Relaxed point defects in Hf3Te (I-4)

Each is one defect in a periodic cell, named by the atoms that it adds and removes. Nearby atoms may have rearranged, and its site needn't be the most stable one. Unless it was free, the lattice is the bulk crystal's, which may come from another functional.

One Hf vacancy (Hf35Te12), relaxed in r2SCAN:
47
Lattice="0 11.2146 0 5.6073 -5.6073 8.3955 22.4293 0 16.791" pbc="T T T"
Hf 2.103 8.054 2.721
Hf 3.237 2.109 2.907
Hf 5.437 4.013 4.083
Te 3.245 5.955 4.312
Hf 6.741 10.234 5.348
Hf 4.465 0.909 5.354
Te 5.246 3.216 6.849
Te 5.895 -3.284 7.016
Hf 7.204 5.35 7.031
Te 8.817 0.346 7.155
Hf 10.069 6.535 8.143
Hf 9.114 3.213 8.361
Hf 8.023 -2.123 8.501
Hf 6.522 1.164 8.65
Te 11.559 2.367 9.677
Te 10.9 8.822 9.685
Hf 12.826 -0.206 9.92
Hf 9.614 0.179 9.916
Te 7.85 5.432 9.855
Hf 14.758 8.804 11.127
Hf 13.643 3.567 11.236
Hf 10.236 4.468 11.406
Hf 12.214 6.706 11.428
Hf 11.442 1.638 12.526
Te 16.456 3.261 12.461
Te 13.625 -0.326 12.7
Hf 15.197 5.836 12.775
Hf 13.333 -3.168 13.92
Hf 14.366 2.125 14.089
Hf 15.913 -1.201 14.241
Hf 17.752 1.148 14.224
Hf 16.579 3.995 15.293
Hf 17.015 7.228 15.256
Te 19.172 5.245 15.525
Hf 18.015 -0.908 16.582
Hf 18.896 2.424 16.69
Hf 19.997 7.696 16.861
Hf 21.487 4.515 17.021
Hf 22.205 -1.627 18.026
Te 20.271 0.488 18.304
Hf 21.291 6.547 19.338
Hf 23.594 4.714 19.381
Te 22.827 2.275 20.713
Hf 24.089 -0.243 21.128
Hf 25.94 -2.445 22.318
Hf 24.832 3.485 22.455
Hf 26.398 -5.441 23.848

One Te vacancy (Hf36Te11), relaxed in r2SCAN:
47
Lattice="0 11.2146 0 5.6073 -5.6073 8.3955 22.4293 0 16.791" pbc="T T T"
Hf 2.109 8.015 2.74
Hf 3.281 2.097 2.787
Hf 5.421 4.002 4.068
Te 3.199 5.891 4.295
Hf 4.439 0.916 5.334
Hf 6.757 10.259 5.351
Te 5.904 -3.255 6.92
Te 5.232 3.208 6.85
Te 8.82 0.341 7.116
Hf 7.202 5.391 7.14
Hf 10.044 6.534 8.137
Hf 9.089 3.134 8.33
Hf 8.057 -2.107 8.443
Hf 6.543 1.119 8.68
Te 10.942 8.855 9.638
Te 11.563 2.354 9.686
Hf 12.872 -0.19 9.939
Hf 9.604 0.188 9.901
Te 7.987 5.196 9.963
Hf 14.772 8.755 11.17
Hf 13.663 3.518 11.265
Hf 12.152 6.738 11.431
Hf 10.294 4.441 11.452
Hf 11.393 1.606 12.505
Te 16.545 3.321 12.471
Te 13.595 -0.346 12.737
Hf 15.303 5.97 12.705
Hf 13.307 -3.177 13.928
Hf 14.406 2.103 14.052
Hf 15.9 -1.234 14.225
Hf 17.736 1.133 14.229
Hf 16.995 7.258 15.242
Hf 16.607 4.036 15.261
Te 19.182 5.28 15.503
Hf 17.963 -0.963 16.523
Hf 18.949 2.424 16.676
Hf 20.001 7.718 16.886
Hf 21.481 4.441 17.087
Hf 22.228 -1.591 18.044
Hf 22.744 1.644 18.247
Te 20.077 0.367 18.301
Hf 23.529 4.462 19.385
Hf 21.304 6.538 19.391
Hf 23.905 0.285 21.064
Hf 25.89 -2.436 22.302
Hf 24.736 3.409 22.365
Hf 26.383 -5.449 23.853
